Relaxed crystal structures

Sc5Pd2 (Cccm), relaxed in r2SCAN:
{"group": "Cccm", "cell": {"a": 6.607, "b": 13.806, "c": 6.389}, "sites": [["Sc", "4a", 0, 0, 0.25], ["Sc", "8h", 0, 0.2265, 0.25], ["Sc", "8l", 0.1468, 0.41, 0], ["Pd", "8l", 0.2446, 0.6218, 0]]}

V8Rh (R-3), relaxed in r2SCAN:
{"group": "R-3", "cell": {"a": 7.303, "c": 7.708}, "sites": [["Rh", "3a", 0, 0, 0], ["V", "6c", 0, 0, 0.3354], ["V", "18f", 0.3351, -0.0019, 0.1111]]}

Sc5Pd2 (C2/c), relaxed in r2SCAN:
{"group": "C2/c", "cell": {"a": 15.224, "b": 6.23, "c": 6.469, "beta": 95.71}, "sites": [["Sc", "8f", 0.0935, 0.1297, 0.4367], ["Sc", "8f", 0.2237, 0.5537, 0.3015], ["Sc", "4e", 0, 0.5551, 0.25], ["Pd", "8f", 0.1113, 0.2802, 0.0523]]}
